Relaxed crystal structures

SmRu2CP (Cmcm), relaxed in r2SCAN:
{"group": "Cmcm", "cell": {"a": 3.855, "b": 10.925, "c": 7.081}, "sites": [["Sm", "4c", 0, 0.4543, 0.25], ["Ru", "8f", 0, 0.1665, 0.054], ["C", "4a", 0, 0, 0], ["P", "4c", 0, 0.7298, 0.25]]}

CaRu2P2 (I4/mmm), relaxed in r2SCAN:
{"group": "I4/mmm", "cell": {"a": 4.043, "c": 9.885}, "sites": [["Ca", "2a", 0, 0, 0], ["Ru", "4d", 0, 0.5, 0.25], ["P", "4e", 0, 0, 0.3651]]}

CaLaIr2P (C2), relaxed in r2SCAN:
{"group": "C2", "cell": {"a": 9.464, "b": 5.839, "c": 7.664, "beta": 100.72}, "sites": [["La", "4c", 0.346, 0.14, 0.1132], ["Ca", "4c", 0.6575, 0.8975, 0.4121], ["Ir", "4c", 0.1215, 0.1567, 0.7638], ["Ir", "4c", 0.8809, 0.8778, 0.7427], ["P", "2a", 0, 0.0851, 0], ["P", "2b", 0, 0.963, 0.5]]}

La5Rh4P (Immm), relaxed in r2SCAN:
{"group": "Immm", "cell": {"a": 4.04, "b": 4.184, "c": 29.265}, "sites": [["La", "2a", 0, 0, 0], ["La", "4i", 0, 0, 0.3989], ["La", "4j", 0.5, 0, 0.2074], ["Rh", "4i", 0, 0, 0.1189], ["Rh", "4j", 0.5, 0, 0.3117], ["P", "2c", 0.5, 0.5, 0]]}

Ca4Cu3P3 (R3m), relaxed in r2SCAN:
{"group": "R3m", "cell": {"a": 3.996, "c": 45.599}, "sites": [["Ca", "3a", 0, 0, 0.0433], ["Ca", "3a", 0, 0, 0.9568], ["Ca", "3a", 0, 0, 0.1296], ["Ca", "3a", 0, 0, 0.8705], ["Cu", "3a", 0, 0, 0.3334], ["Cu", "3a", 0, 0, 0.7547], ["Cu", "3a", 0, 0, 0.5787], ["P", "3a", 0, 0, 0.6667], ["P", "3a", 0, 0, 0.4201], ["P", "3a", 0, 0, 0.2464]]}

Mo4ReP5 (Amm2), relaxed in r2SCAN:
{"group": "Amm2", "cell": {"a": 3.155, "b": 3.238, "c": 28.035}, "sites": [["Re", "2a", 0, 0, 0], ["Mo", "2a", 0, 0, 0.199], ["Mo", "2a", 0, 0, 0.3998], ["Mo", "2a", 0, 0, 0.5987], ["Mo", "2a", 0, 0, 0.7997], ["P", "2b", 0.5, 0, 0.0663], ["P", "2b", 0.5, 0, 0.2659], ["P", "2b", 0.5, 0, 0.4662], ["P", "2b", 0.5, 0, 0.6659], ["P", "2b", 0.5, 0, 0.866]]}

Mo5P4S (Amm2), relaxed in r2SCAN:
{"group": "Amm2", "cell": {"a": 3.179, "b": 3.241, "c": 28.025}, "sites": [["Mo", "2a", 0, 0, 0], ["Mo", "2a", 0, 0, 0.1993], ["Mo", "2a", 0, 0, 0.3997], ["Mo", "2a", 0, 0, 0.6003], ["Mo", "2a", 0, 0, 0.7996], ["S", "2b", 0.5, 0, 0.067], ["P", "2b", 0.5, 0, 0.2664], ["P", "2b", 0.5, 0, 0.4659], ["P", "2b", 0.5, 0, 0.667], ["P", "2b", 0.5, 0, 0.8662]]}

Mo4TcP5 (Amm2), relaxed in r2SCAN:
{"group": "Amm2", "cell": {"a": 3.149, "b": 3.244, "c": 28.021}, "sites": [["Tc", "2a", 0, 0, 0], ["Mo", "2a", 0, 0, 0.1993], ["Mo", "2a", 0, 0, 0.4002], ["Mo", "2a", 0, 0, 0.599], ["Mo", "2a", 0, 0, 0.8001], ["P", "2b", 0.5, 0, 0.0664], ["P", "2b", 0.5, 0, 0.2664], ["P", "2b", 0.5, 0, 0.4665], ["P", "2b", 0.5, 0, 0.6662], ["P", "2b", 0.5, 0, 0.8666]]}

Mo4TcP5 (P-6m2), relaxed in PBEsol:
{"group": "P-6m2", "cell": {"a": 3.217, "c": 15.661}, "sites": [["Tc", "1a", 0, 0, 0], ["Mo", "2g", 0, 0, 0.1963], ["Mo", "2g", 0, 0, 0.3989], ["P", "2h", "1/3", "2/3", 0.0976], ["P", "2h", "1/3", "2/3", 0.2986], ["P", "1d", "1/3", "2/3", 0.5]]}

W4TcP5 (P-6m2), relaxed in r2SCAN:
{"group": "P-6m2", "cell": {"a": 3.241, "c": 15.77}, "sites": [["Tc", "1a", 0, 0, 0], ["W", "2g", 0, 0, 0.1963], ["W", "2g", 0, 0, 0.399], ["P", "2h", "1/3", "2/3", 0.0976], ["P", "2h", "1/3", "2/3", 0.2986], ["P", "1d", "1/3", "2/3", 0.5]]}

W4TcP5 (Amm2), relaxed in PBEsol:
{"group": "Amm2", "cell": {"a": 3.169, "b": 16.035, "c": 5.563}, "sites": [["Tc", "2a", 0, 0, 0], ["W", "4d", 0, 0.199, -0.0027], ["W", "4d", 0, 0.3999, -0.0009], ["P", "2b", 0.5, 0, 0.3317], ["P", "4e", 0.5, 0.2005, 0.3311], ["P", "4e", 0.5, 0.4012, 0.3328]]}

W4TcP5 (Cm), relaxed in PBEsol:
{"group": "Cm", "cell": {"a": 13.828, "b": 3.214, "c": 6.397, "beta": 95.86}, "sites": [["Tc", "2a", 0, 0, 0], ["W", "2a", 0.8018, 0, 0.1992], ["W", "2a", 0.6003, 0, 0.3998], ["W", "2a", 0.3997, 0, 0.5982], ["W", "2a", 0.1978, 0, 0.7991], ["P", "2a", 0.9672, 0, 0.3644], ["P", "2a", 0.7667, 0, 0.567], ["P", "2a", 0.5655, 0, 0.7677], ["P", "2a", 0.3671, 0, 0.965], ["P", "2a", 0.1664, 0, 0.1656]]}

W4TcP5 (C2), relaxed in r2SCAN:
{"group": "C2", "cell": {"a": 11.58, "b": 5.601, "c": 4.527, "beta": 102.47}, "sites": [["Tc", "2a", 0, 0, 0], ["W", "4c", 0.1988, 0.0018, 0.5974], ["W", "4c", 0.3992, 0.002, 0.2014], ["P", "4c", 0.0997, 0.3338, 0.2984], ["P", "4c", 0.3004, 0.3351, 0.8984], ["P", "2b", 0, 0.8365, 0.5]]}

W4TcP5 (C2), relaxed in r2SCAN:
{"group": "C2", "cell": {"a": 7.111, "b": 5.601, "c": 7.201, "beta": 90.96}, "sites": [["Tc", "2a", 0, 0, 0], ["W", "4c", 0.3973, -0.0017, 0.199], ["W", "4c", 0.799, -0.0023, 0.3996], ["P", "4c", 0.1998, 0.3318, 0.0985], ["P", "4c", 0.6003, 0.3317, 0.2995], ["P", "2b", 0, 0.3302, 0.5]]}
